Relaxed structures from a DFT study of O on C's site in B4C (Cm)

They can include metastable forms and reference structures, such as a clean host or a free molecule. Learned potentials proposed many of the starting structures, and made any amorphous part.

A periodic cell (B96C23O, charge +2), relaxed in r2SCAN:
120
Lattice="-4.8622 0 8.8409 -8.7521 -5.594 -0.0004 8.7521 -5.594 0.0004" pbc="T T T"
B -4.371 -2.801 0.005
B -0.003 -0.014 0.003
B 0.866 -9.762 0.537
B -3.504 -6.964 0.512
B 0.872 -7.041 0.527
B 5.25 -6.955 0.52
B -3.505 -4.242 0.519
B 0.874 -4.17 0.523
B 5.252 -4.239 0.508
B 0.884 -1.457 0.515
B -1.993 -9.298 1.335
B -1.992 -7.495 1.331
B -6.36 -6.509 1.337
B 2.381 -6.507 1.344
B -6.37 -4.704 1.349
B 2.382 -4.708 1.336
B -1.994 -3.712 1.336
B -1.991 -1.914 1.335
B -0.579 -10.299 1.445
B -4.944 -7.49 1.422
B 3.806 -7.486 1.433
B -0.569 -6.508 1.434
B -0.568 -4.693 1.43
B -4.946 -3.71 1.436
B 3.801 -3.712 1.418
B -0.567 -0.938 1.429
B -3.432 -6.965 2.26
B 0.945 -7.028 2.273
B 5.321 -6.983 2.269
B -7.81 -4.187 2.291
B -3.43 -4.231 2.267
B 0.951 -4.187 2.27
B 5.314 -4.21 2.252
B 0.971 -1.46 2.256
B -2.564 -8.386 2.766
B -6.913 -5.614 2.792
B 1.826 -5.605 2.789
B -2.556 -2.812 2.78
B -4.354 -8.392 2.896
B -8.684 -5.665 2.859
B 0.031 -5.604 2.906
B -4.348 -2.808 2.908
C 1.07 -8.403 3.107
C -3.295 -5.601 3.091
C 5.498 -5.586 3.062
C 1.09 -2.813 3.095
B 4.12 -5.599 3.486
B -0.26 -2.865 3.539
B -0.27 -8.385 3.582
B -4.636 -5.599 3.574
C -1.632 -8.388 4.062
C -5.976 -5.6 4.083
C 2.805 -5.598 4.061
C -1.6 -2.803 4.065
C -5.07 -8.392 4.387
O -9.343 -5.816 4.364
B -2.428 -5.598 4.41
C -0.692 -5.594 4.392
B -6.799 -2.794 4.417
C -5.074 -2.807 4.391
B 1.956 -2.809 4.413
B 6.09 -5.567 4.456
B -5.919 -6.96 4.941
B -1.539 -7.013 4.947
B 2.836 -6.953 4.934
B -5.928 -4.243 4.944
B -1.553 -4.165 4.943
B 2.827 -4.244 4.932
B -1.597 -1.474 4.903
B -1.75 -9.565 5.041
B -4.444 -9.276 5.76
B -7.352 -7.493 5.841
B -4.416 -7.49 5.766
B 1.395 -7.464 5.846
B -8.748 -6.496 5.766
B -2.993 -6.502 5.85
B -0.036 -6.496 5.767
B -2.997 -4.691 5.846
B -0.042 -4.698 5.762
B -4.419 -3.711 5.763
B 1.382 -3.713 5.845
B -4.424 -1.921 5.759
B -3.041 -10.282 5.888
B -8.79 -4.546 5.941
B -7.346 -3.673 5.857
B -3.01 -0.921 5.853
B -1.524 -9.751 6.726
B -5.853 -6.97 6.693
B -1.479 -7.012 6.695
B 2.907 -6.964 6.69
B -5.848 -4.225 6.695
B -1.48 -4.172 6.688
B 2.894 -4.227 6.689
B -1.469 -1.428 6.66
B -4.982 -8.394 7.213
B -9.364 -5.59 7.205
B -0.603 -5.594 7.212
B -4.973 -2.805 7.21
B -6.777 -8.397 7.32
B -11.159 -5.62 7.335
B -2.401 -5.594 7.326
B -6.768 -2.791 7.33
C -1.36 -8.379 7.533
C -5.725 -5.598 7.518
C 3.029 -5.596 7.519
C -1.351 -2.785 7.497
B -2.7 -8.362 8.04
B -7.057 -5.601 8.017
B 1.681 -5.599 7.985
B -2.689 -2.826 8
C -4.046 -8.406 8.512
C -8.413 -5.599 8.488
C 0.344 -5.6 8.498
C -4.029 -2.812 8.498
C -7.502 -8.399 8.805
C -11.882 -5.611 8.822
B -4.856 -5.605 8.838
C -3.128 -5.603 8.814
C -7.502 -2.797 8.812
B -0.483 -2.802 8.826

A periodic cell (B96C23O), relaxed in r2SCAN:
120
Lattice="-4.8622 0 8.8409 -8.7521 -5.594 -0.0004 8.7521 -5.594 0.0004" pbc="T T T"
B 4.382 -8.38 0.013
B 0.001 -5.609 0.008
B 0.86 -9.773 0.545
B 0.869 -7.052 0.54
B -3.501 -6.953 0.506
B 5.258 -6.948 0.536
B -3.505 -4.239 0.508
B 0.875 -4.176 0.526
B 5.256 -4.229 0.518
B 0.91 -1.466 0.479
B -1.992 -7.493 1.34
B -6.339 -6.51 1.301
B -6.369 -4.704 1.343
B 2.38 -4.713 1.344
B -1.996 -3.718 1.34
B -1.982 -1.922 1.343
B -1.99 -9.299 1.359
B -4.934 -7.486 1.409
B 3.814 -7.479 1.443
B -0.569 -6.51 1.442
B 2.376 -6.517 1.36
B -0.567 -4.698 1.436
B -4.944 -3.704 1.432
B 3.801 -3.707 1.417
B -0.537 -0.963 1.407
B -0.575 -10.324 1.456
B 1.019 -1.49 2.2
B -3.437 -6.963 2.259
B 0.931 -7.048 2.293
B 5.335 -6.969 2.286
B -7.815 -4.213 2.303
B -3.437 -4.23 2.263
B 0.947 -4.195 2.279
B 5.317 -4.205 2.261
B -2.566 -8.37 2.79
B -6.895 -5.637 2.762
B 1.826 -5.614 2.796
B -2.554 -2.818 2.786
B -4.36 -8.386 2.895
B -8.653 -5.747 2.857
B 0.023 -5.609 2.914
B -4.347 -2.804 2.905
C 1.019 -8.426 3.13
C -3.307 -5.596 3.097
C 5.495 -5.57 3.081
C 1.074 -2.82 3.086
B -4.645 -5.603 3.583
B 4.146 -5.596 3.564
B -0.271 -2.77 3.579
B -0.313 -8.509 3.697
C -1.674 -8.323 4.1
C -5.986 -5.608 4.083
C 2.801 -5.592 4.074
C -1.623 -2.848 4.086
O -9.114 -6.273 4.207
C -5.08 -8.386 4.397
B 1.94 -8.39 4.418
B -2.448 -5.593 4.429
C -0.707 -5.589 4.404
C -5.083 -2.802 4.385
B 1.939 -2.802 4.42
B -2.531 -11.066 4.461
B -1.581 -1.459 4.848
B 2.83 -6.952 4.936
B -5.951 -4.24 4.942
B -1.576 -4.177 4.949
B 2.815 -4.236 4.945
B -1.625 -9.65 5.005
B -5.931 -6.963 4.953
B -1.569 -7.001 4.954
B -8.714 -6.457 5.706
B -4.409 -1.906 5.744
B -4.455 -9.276 5.783
B -4.427 -7.488 5.778
B 1.388 -7.461 5.85
B -0.053 -6.486 5.771
B -0.058 -4.691 5.768
B -8.888 -4.498 5.824
B -4.434 -3.705 5.756
B -2.993 -0.865 5.809
B -3.035 -10.198 5.896
B -7.359 -7.49 5.878
B -3.007 -6.49 5.872
B -3.011 -4.683 5.857
B -7.378 -3.671 5.863
B 1.367 -3.706 5.856
B -10.195 -6.988 6.623
B -1.567 -9.691 6.73
B -5.859 -6.969 6.704
B -1.493 -6.992 6.706
B 2.91 -6.963 6.688
B -5.863 -4.219 6.691
B -1.491 -4.156 6.694
B 2.88 -4.219 6.698
B -4.997 -8.393 7.227
B -0.614 -5.579 7.219
B -9.357 -5.522 7.156
B -4.973 -2.801 7.199
B -6.781 -8.396 7.332
B -11.15 -5.587 7.307
B -2.411 -5.582 7.338
B -6.768 -2.787 7.327
C -5.728 -5.592 7.523
C 3.026 -5.596 7.52
C -1.336 -2.754 7.484
C -1.37 -8.332 7.566
B -2.712 -8.402 8.024
B -7.074 -5.587 7.984
B 1.679 -5.594 7.988
B -2.678 -2.815 7.957
C -4.056 -8.414 8.521
C -8.42 -5.595 8.468
C 0.345 -5.592 8.504
C -4.012 -2.831 8.476
B -9.232 -8.387 8.821
C -7.5 -8.394 8.815
C -11.87 -5.618 8.798
C -3.132 -5.608 8.825
C -7.5 -2.797 8.817
B -4.858 -0.023 8.84

A periodic cell (B96C23O, charge -2), relaxed in r2SCAN:
120
Lattice="-4.8622 0 8.8409 -8.7521 -5.594 -0.0004 8.7521 -5.594 0.0004" pbc="T T T"
B -0.003 -5.585 0.025
C 1.725 -5.581 0
B 0.927 -9.739 0.454
B -3.505 -6.955 0.5
B 0.874 -7.018 0.545
B 5.245 -6.965 0.518
B -3.491 -4.238 0.495
B 5.258 -4.236 0.524
B 0.869 -1.433 0.546
B 0.862 -4.14 0.564
B -1.974 -9.273 1.341
B -1.992 -7.479 1.343
B -6.352 -6.509 1.331
B -6.309 -4.706 1.266
B -1.992 -3.699 1.345
B -0.514 -10.234 1.367
B -4.938 -7.493 1.418
B 3.791 -7.492 1.409
B -0.571 -6.492 1.446
B 2.366 -6.483 1.37
B 2.366 -4.669 1.388
B -4.925 -3.711 1.392
B 3.812 -3.702 1.437
B -1.995 -1.894 1.357
B -0.568 -0.864 1.449
B -0.576 -4.677 1.452
B 1.078 -9.694 2.152
B -7.798 -6.984 2.312
B -3.433 -6.971 2.263
B 0.922 -7.018 2.308
B 5.3 -6.978 2.259
B -3.433 -4.224 2.253
B 5.334 -4.223 2.257
B 0.893 -4.118 2.343
B -6.85 -5.566 2.721
B -2.533 -8.386 2.79
B 1.816 -5.579 2.82
B -8.59 -5.446 2.799
B -2.563 -2.809 2.789
B -4.343 -8.402 2.896
B 0.012 -5.588 2.922
B -4.367 -2.807 2.881
C 5.393 -5.598 3.029
C 1.021 -8.394 3.077
C -3.308 -5.596 3.091
C 0.97 -2.733 3.189
B -4.641 -5.599 3.587
B -0.271 -8.876 3.696
B 4.14 -5.627 3.671
B -0.324 -2.401 3.915
C -1.645 -8.399 4.115
C -5.983 -5.599 4.081
C 2.766 -5.612 4.12
O -8.925 -4.728 4.056
C -1.705 -2.834 4.099
C -5.085 -8.406 4.4
B 1.909 -8.411 4.403
B -2.444 -5.603 4.428
C -0.715 -5.604 4.401
C -5.096 -2.815 4.392
B 1.936 -2.803 4.433
B 6.145 -5.616 4.47
B -1.898 -9.714 4.943
B -1.57 -7.045 4.924
B -5.942 -4.238 4.947
B -1.587 -4.163 4.943
B -1.606 -1.43 4.921
B -5.957 -6.968 4.954
B 2.784 -6.982 4.954
B 2.801 -4.25 4.964
B -8.737 -4.807 5.64
B -4.465 -9.299 5.802
B -4.443 -7.502 5.767
B -8.832 -6.654 5.764
B -0.072 -6.512 5.761
B -0.072 -4.709 5.764
B -4.439 -3.72 5.78
B -4.46 -1.94 5.779
B -3.079 -0.961 5.846
B -3.125 -10.359 5.924
B -7.385 -7.539 5.909
B 1.349 -7.506 5.854
B -3.012 -6.518 5.856
B -3.016 -4.709 5.867
B -7.384 -3.734 5.885
B 1.372 -3.732 5.875
B -1.487 -9.802 6.592
B -5.871 -6.977 6.707
B -1.497 -7.039 6.684
B 2.869 -6.992 6.695
B -5.869 -4.235 6.702
B -1.507 -4.198 6.699
B 2.875 -4.233 6.715
B -1.521 -1.484 6.683
B -9.395 -5.669 7.14
B -4.994 -8.389 7.222
B -0.627 -5.612 7.21
B -5.008 -2.814 7.226
B -6.775 -8.41 7.346
B -11.183 -5.649 7.298
B -2.419 -5.613 7.34
B -6.793 -2.812 7.327
C -1.333 -8.441 7.479
C -5.733 -5.603 7.538
C 3.018 -5.618 7.524
C -1.383 -2.847 7.544
B -2.674 -8.387 7.943
B -7.095 -5.601 7.951
B 1.673 -5.607 7.993
B -2.721 -2.795 8.007
C -8.437 -5.596 8.447
C -4.005 -8.356 8.475
C 0.335 -5.598 8.495
C -4.061 -2.789 8.52
C -7.505 -8.388 8.816
B -13.594 -5.591 8.826
C -11.854 -5.611 8.787
B -9.235 -2.81 8.813
C -7.499 -2.8 8.812
B -0.487 -2.811 8.838

A periodic cell (B96C23O, charge -4), relaxed in r2SCAN:
120
Lattice="-4.8622 0 8.8409 -8.7521 -5.594 -0.0004 8.7521 -5.594 0.0004" pbc="T T T"
B -4.342 -8.391 0.014
B -0.007 -5.598 0.034
C 1.732 -5.598 0.013
B -4.36 -2.78 0.019
B 0.974 -1.432 0.391
B 0.893 -9.733 0.5
B 5.278 -6.95 0.541
B -3.466 -6.945 0.534
B 5.272 -4.226 0.545
B 0.884 -7.035 0.565
B -3.481 -4.216 0.559
B 0.882 -4.161 0.551
B -6.276 -6.475 1.242
B -0.47 -0.944 1.208
B -0.534 -10.31 1.344
B -6.332 -4.664 1.308
B -1.941 -1.907 1.317
B -1.966 -9.294 1.354
B -4.896 -7.473 1.406
B -1.966 -7.493 1.365
B 3.832 -7.468 1.45
B 2.381 -6.512 1.407
B 2.382 -4.695 1.389
B -4.92 -3.673 1.44
B -1.97 -3.697 1.382
B 3.82 -3.698 1.444
B -0.555 -6.505 1.468
B -0.556 -4.69 1.463
B 1.133 -1.482 2.081
B -3.413 -6.966 2.282
B 5.366 -6.951 2.276
B -7.792 -4.193 2.263
B -3.41 -4.191 2.302
B 5.338 -4.217 2.284
B 0.928 -4.148 2.327
B 0.903 -7.073 2.359
B -8.598 -5.729 2.593
B -6.858 -5.612 2.684
B -2.529 -8.378 2.813
B 1.862 -5.6 2.841
B -2.509 -2.775 2.843
B -4.348 -8.385 2.899
B 0.039 -5.596 2.942
B -4.328 -2.769 2.912
C 5.449 -5.591 3.036
C -3.302 -5.583 3.117
C 1.002 -2.738 3.059
C 0.948 -8.478 3.182
O -9.272 -6.43 3.543
B -4.647 -5.596 3.587
B -0.342 -2.209 3.631
B 4.303 -5.556 3.887
B -0.333 -8.897 3.969
C -1.696 -8.342 4.138
C -5.996 -5.595 4.059
C 2.83 -5.576 4.137
C -1.63 -2.788 4.181
C -5.105 -8.366 4.398
C -0.704 -5.58 4.421
B -6.831 -2.812 4.423
C -5.083 -2.784 4.403
B 1.874 -2.757 4.396
B -2.431 -5.575 4.452
B 6.134 -5.566 4.512
B -1.637 -9.749 4.946
B -5.977 -6.945 4.946
B -5.954 -4.232 4.942
B 2.78 -4.196 4.948
B -1.58 -7.021 4.955
B 2.785 -6.949 4.964
B -1.559 -4.131 4.954
B -1.727 -1.444 5.085
B -8.834 -4.676 5.7
B -4.463 -9.235 5.794
B -4.457 -7.457 5.779
B -0.07 -6.491 5.776
B -0.063 -4.686 5.774
B -4.447 -3.703 5.768
B -4.468 -1.907 5.799
B -3.085 -10.23 5.876
B 1.355 -7.488 5.867
B -7.443 -7.448 5.902
B -3.014 -6.477 5.883
B -8.847 -6.448 5.895
B -3.002 -4.671 5.88
B -7.406 -3.704 5.886
B 1.346 -3.674 5.854
B -3.091 -0.91 5.923
B -1.473 -9.729 6.679
B -10.254 -6.995 6.743
B -5.891 -6.951 6.7
B -1.497 -7 6.714
B 2.858 -6.974 6.697
B -5.88 -4.226 6.699
B -1.48 -4.162 6.712
B 2.864 -4.185 6.679
B -5.014 -8.359 7.224
B -0.614 -5.586 7.226
B -5.007 -2.812 7.214
B -6.789 -8.378 7.331
B -9.38 -5.572 7.256
B -11.167 -5.529 7.316
B -6.787 -2.799 7.341
B -2.411 -5.585 7.357
C -1.338 -8.359 7.55
C -5.755 -5.589 7.548
C 3.02 -5.572 7.47
C -1.308 -2.807 7.554
B -7.13 -5.607 7.945
B -2.665 -2.789 7.931
B -2.691 -8.42 7.956
B 1.695 -5.578 7.993
C -4.001 -2.838 8.445
C -4.029 -8.365 8.489
C 0.359 -5.586 8.508
C -8.427 -5.56 8.552
B -4.798 -11.179 8.734
C -7.482 -8.376 8.83
C -11.83 -5.534 8.758
C -7.496 -2.805 8.832

A periodic cell (B96C23O, charge -3, atomic moments summing to 0.7 μB), relaxed in r2SCAN:
120
Lattice="-4.8622 0 8.8409 -8.7521 -5.594 -0.0004 8.7521 -5.594 0.0004" pbc="T T T"
B -0.007 -5.583 0.028
C 1.726 -5.58 0.004
B 4.384 -2.814 0.008
B 0.95 -9.746 0.408
B -3.494 -6.966 0.536
B 0.876 -7.016 0.545
B 5.255 -6.964 0.526
B -3.479 -4.238 0.517
B 5.27 -4.235 0.531
B 0.877 -1.442 0.516
B 0.87 -4.142 0.563
B -6.295 -4.712 1.24
B -0.492 -10.235 1.269
B -1.956 -9.276 1.329
B -6.346 -6.517 1.314
B -1.984 -1.895 1.349
B -4.931 -7.503 1.426
B -1.98 -7.485 1.361
B 3.802 -7.489 1.419
B 2.373 -6.485 1.375
B 2.375 -4.671 1.394
B -4.915 -3.71 1.395
B -1.981 -3.697 1.356
B 3.823 -3.709 1.444
B -0.556 -0.865 1.389
B -0.564 -6.489 1.455
B -0.567 -4.677 1.459
B 1.104 -9.696 2.099
B -7.801 -6.983 2.28
B -3.424 -6.984 2.285
B 0.929 -7.023 2.311
B 5.314 -6.976 2.265
B -3.426 -4.221 2.267
B 5.353 -4.229 2.265
B 0.899 -4.115 2.349
B -6.86 -5.567 2.692
B -8.606 -5.445 2.675
B -2.517 -8.399 2.817
B 1.845 -5.58 2.828
B -2.552 -2.806 2.8
B -4.336 -8.41 2.904
B 0.028 -5.589 2.932
B -4.364 -2.804 2.885
C 1.009 -8.418 3.049
C 5.425 -5.599 3.018
C -3.31 -5.599 3.103
C 0.955 -2.717 3.179
B -0.313 -8.916 3.64
B -4.65 -5.596 3.583
B 4.245 -5.626 3.806
O -9.131 -4.728 3.761
B -0.337 -2.351 3.922
C -5.998 -5.596 4.062
C 2.806 -5.61 4.126
C -1.704 -2.841 4.118
C -1.639 -8.389 4.155
C -5.088 -8.401 4.399
B 1.879 -8.423 4.39
B -2.442 -5.605 4.439
C -0.713 -5.601 4.411
C -5.109 -2.82 4.389
B 1.921 -2.789 4.426
B 6.123 -5.635 4.483
B -5.962 -6.96 4.944
B -1.568 -7.044 4.939
B 2.773 -6.987 4.946
B -5.966 -4.243 4.939
B -1.59 -4.165 4.949
B -1.62 -1.43 4.933
B -1.804 -9.738 5
B 2.789 -4.241 4.96
B -4.468 -9.288 5.796
B -4.448 -7.492 5.763
B 1.34 -7.509 5.848
B -8.825 -6.558 5.758
B -0.071 -6.505 5.767
B -0.075 -4.701 5.769
B -4.455 -3.728 5.776
B -4.469 -1.952 5.782
B -3.114 -10.326 5.901
B -7.399 -7.506 5.899
B -3.011 -6.514 5.867
B -8.791 -4.784 5.868
B -3.021 -4.708 5.873
B -7.421 -3.738 5.882
B 1.359 -3.712 5.869
B -3.085 -0.968 5.862
B -5.877 -6.968 6.699
B -1.493 -7.03 6.696
B 2.861 -6.999 6.68
B -10.229 -4.207 6.661
B -5.888 -4.238 6.696
B -1.508 -4.193 6.706
B 2.865 -4.221 6.7
B -1.494 -1.476 6.68
B -5.003 -8.379 7.213
B -9.41 -5.652 7.236
B -0.624 -5.605 7.217
B -5.02 -2.823 7.22
B -6.782 -8.399 7.34
B -11.189 -5.662 7.299
B -2.419 -5.607 7.347
B -6.799 -2.812 7.323
C -1.33 -8.415 7.511
C -5.747 -5.6 7.541
C 3.015 -5.619 7.488
C -1.362 -2.841 7.548
B -2.677 -8.379 7.941
B -7.11 -5.607 7.963
B 1.681 -5.606 7.987
B -2.71 -2.781 7.979
C -4.01 -8.345 8.457
C -8.432 -5.613 8.515
C 0.345 -5.597 8.499
C -4.051 -2.804 8.498
C -7.501 -8.381 8.823
C -11.85 -5.631 8.76
B -9.224 -2.804 8.829
C -7.495 -2.806 8.816
B -4.825 -0.002 8.77

A periodic cell (B96C23O, charge -1, atomic moments summing to 0.7 μB), relaxed in r2SCAN:
120
Lattice="-4.8622 0 8.8409 -8.7521 -5.594 -0.0004 8.7521 -5.594 0.0004" pbc="T T T"
B -0.004 -5.588 0.021
B 4.377 -2.815 0.005
B 0.922 -9.74 0.457
B -3.509 -6.956 0.503
B 0.866 -7.022 0.544
B 5.245 -6.961 0.52
B -3.494 -4.237 0.499
B 5.259 -4.24 0.529
B 0.867 -1.434 0.543
B 0.857 -4.143 0.558
B -1.974 -9.274 1.343
B -1.995 -7.478 1.341
B -6.357 -6.509 1.334
B -6.316 -4.703 1.272
B -1.994 -3.699 1.343
B -0.519 -10.236 1.368
B -4.942 -7.495 1.423
B 3.79 -7.487 1.417
B -0.576 -6.494 1.445
B 2.359 -6.49 1.366
B -0.58 -4.679 1.449
B 2.362 -4.677 1.379
B -4.928 -3.71 1.401
B 3.81 -3.711 1.442
B -1.994 -1.894 1.354
B -0.57 -0.867 1.447
B 1.064 -9.699 2.16
B -7.802 -6.986 2.308
B -3.436 -6.967 2.262
B 0.912 -7.026 2.308
B 5.304 -6.982 2.265
B -3.434 -4.226 2.255
B 5.335 -4.22 2.269
B 0.896 -4.128 2.33
B -6.861 -5.565 2.73
B -2.539 -8.377 2.788
B 1.802 -5.585 2.808
B -8.605 -5.454 2.797
B -2.566 -2.813 2.789
B -4.346 -8.398 2.898
B 0.006 -5.591 2.921
B -4.366 -2.808 2.886
C 1.015 -8.402 3.084
C -3.309 -5.596 3.093
C 5.438 -5.602 3.068
C 0.983 -2.745 3.17
B -4.643 -5.596 3.586
B 4.113 -5.617 3.59
B -0.284 -8.859 3.695
B -0.323 -2.482 3.857
C -1.653 -8.37 4.114
C -5.986 -5.596 4.08
C 2.768 -5.609 4.095
O -9.008 -4.736 4.067
C -1.701 -2.85 4.099
C -5.083 -8.402 4.393
B 1.91 -8.41 4.404
B -2.448 -5.6 4.43
C -0.715 -5.601 4.403
C -5.093 -2.816 4.388
B 1.94 -2.803 4.424
B 6.169 -5.637 4.471
B -5.953 -6.964 4.95
B -1.567 -7.025 4.928
B 2.794 -6.979 4.942
B -5.941 -4.238 4.946
B -1.584 -4.175 4.949
B 2.808 -4.248 4.948
B -1.892 -9.633 4.976
B -1.594 -1.486 4.954
B -8.746 -4.769 5.658
B -4.455 -9.297 5.78
B -4.438 -7.499 5.764
B -8.85 -6.663 5.769
B -0.066 -6.507 5.763
B -0.067 -4.708 5.766
B -4.437 -3.72 5.777
B -4.455 -1.938 5.767
B -3.09 -10.359 5.905
B -7.379 -7.531 5.888
B 1.355 -7.496 5.851
B -3.011 -6.513 5.858
B -3.015 -4.707 5.87
B -7.38 -3.721 5.88
B 1.374 -3.73 5.864
B -3.041 -0.984 5.86
B -1.477 -9.794 6.625
B -5.868 -6.977 6.703
B -1.494 -7.034 6.687
B 2.876 -6.986 6.689
B -5.868 -4.231 6.7
B -1.505 -4.198 6.704
B 2.881 -4.235 6.702
B -1.531 -1.492 6.707
B -9.378 -5.667 7.141
B -4.987 -8.393 7.214
B -0.623 -5.61 7.214
B -5.004 -2.81 7.221
B -6.775 -8.411 7.34
B -11.162 -5.64 7.309
B -2.418 -5.613 7.342
B -6.79 -2.804 7.326
C -1.338 -8.431 7.492
C -5.731 -5.602 7.531
C 3.021 -5.613 7.516
C -1.383 -2.851 7.556
B -2.676 -8.369 7.966
B -7.085 -5.602 7.969
B 1.676 -5.607 7.989
B -2.722 -2.812 8.023
C -4.012 -8.36 8.476
C -8.432 -5.596 8.451
C 0.339 -5.598 8.5
C -4.066 -2.789 8.518
C -7.506 -8.392 8.815
B -13.598 -5.591 8.823
C -11.859 -5.607 8.789
C -3.14 -5.585 8.839
B -9.235 -2.807 8.822
C -7.502 -2.797 8.813

A periodic cell (B96C23O, charge +1, atomic moments summing to 0.7 μB), relaxed in r2SCAN:
120
Lattice="-4.8622 0 8.8409 -8.7521 -5.594 -0.0004 8.7521 -5.594 0.0004" pbc="T T T"
B 0.002 -5.606 0.002
B -4.371 -2.793 0.011
B 0.001 -0.02 0.001
B 0.863 -9.77 0.542
B -3.503 -6.958 0.51
B 0.867 -7.046 0.534
B 5.252 -6.951 0.53
B -3.506 -4.241 0.513
B 0.876 -4.173 0.524
B 5.255 -4.232 0.512
B 0.897 -1.464 0.497
B -1.991 -9.299 1.347
B -1.993 -7.495 1.336
B -6.35 -6.511 1.32
B -6.371 -4.706 1.346
B 2.383 -4.712 1.341
B -1.997 -3.715 1.335
B -1.989 -1.918 1.339
B -0.577 -10.315 1.45
B -4.94 -7.489 1.415
B 3.809 -7.482 1.44
B -0.571 -6.508 1.438
B 2.378 -6.512 1.352
B -0.568 -4.695 1.433
B -4.946 -3.709 1.434
B 3.802 -3.709 1.415
B -0.553 -0.955 1.415
B 0.992 -1.479 2.229
B -3.436 -6.965 2.26
B 0.938 -7.039 2.282
B 5.327 -6.976 2.28
B -7.815 -4.204 2.298
B -3.434 -4.232 2.264
B 0.95 -4.195 2.275
B 5.316 -4.206 2.255
B -2.565 -8.378 2.779
B -6.906 -5.629 2.779
B 1.827 -5.613 2.794
B -2.556 -2.816 2.781
B -4.357 -8.39 2.895
B -8.672 -5.721 2.86
B 0.027 -5.609 2.911
B -4.348 -2.807 2.907
C 1.048 -8.416 3.118
C -3.301 -5.599 3.095
C 5.495 -5.576 3.072
C 1.086 -2.818 3.093
B 4.133 -5.598 3.532
B -0.266 -2.882 3.537
B -0.29 -8.43 3.628
B -4.641 -5.601 3.579
C -1.651 -8.356 4.082
C -5.981 -5.604 4.084
C 2.801 -5.595 4.069
C -1.604 -2.832 4.066
O -9.251 -6.03 4.268
C -5.073 -8.39 4.393
B 1.947 -8.388 4.42
B -2.437 -5.597 4.42
C -0.699 -5.593 4.401
C -5.079 -2.804 4.388
B 1.95 -2.807 4.418
B 6.155 -5.509 4.458
B -5.922 -6.962 4.946
B 2.836 -6.952 4.937
B -5.944 -4.241 4.944
B -1.565 -4.172 4.947
B 2.821 -4.241 4.94
B -1.574 -1.468 4.86
B -1.676 -9.602 5.039
B -1.551 -7.008 4.952
B -8.73 -6.463 5.724
B -4.451 -9.28 5.771
B -4.42 -7.491 5.772
B 1.395 -7.459 5.849
B -0.043 -6.49 5.772
B -0.05 -4.693 5.766
B -4.428 -3.709 5.759
B -4.412 -1.914 5.751
B -2.996 -0.896 5.822
B -3.037 -10.24 5.896
B -7.356 -7.488 5.853
B -2.999 -6.497 5.862
B -3.005 -4.687 5.852
B -8.85 -4.486 5.904
B -7.364 -3.664 5.865
B 1.374 -3.708 5.851
B -1.447 -1.409 6.632
B -1.558 -9.72 6.744
B -5.856 -6.969 6.697
B -1.486 -7 6.703
B 2.912 -6.962 6.69
B -5.857 -4.221 6.695
B -1.485 -4.162 6.692
B 2.885 -4.223 6.695
B -4.99 -8.394 7.22
B -9.355 -5.551 7.178
B -0.609 -5.585 7.217
B -4.971 -2.802 7.204
B -6.781 -8.395 7.324
B -11.154 -5.609 7.32
B -2.405 -5.586 7.333
B -6.765 -2.786 7.331
C -5.728 -5.595 7.52
C 3.028 -5.595 7.52
C -1.341 -2.764 7.486
C -1.367 -8.35 7.556
B -2.708 -8.379 8.04
B -7.068 -5.594 7.998
B 1.681 -5.596 7.988
B -2.681 -2.817 7.974
C -4.055 -8.411 8.519
C -8.417 -5.599 8.479
C 0.345 -5.595 8.502
C -4.017 -2.823 8.486
C -7.5 -8.395 8.809
C -11.876 -5.618 8.81
C -3.131 -5.605 8.82
C -7.502 -2.795 8.814
B -0.481 -2.796 8.821
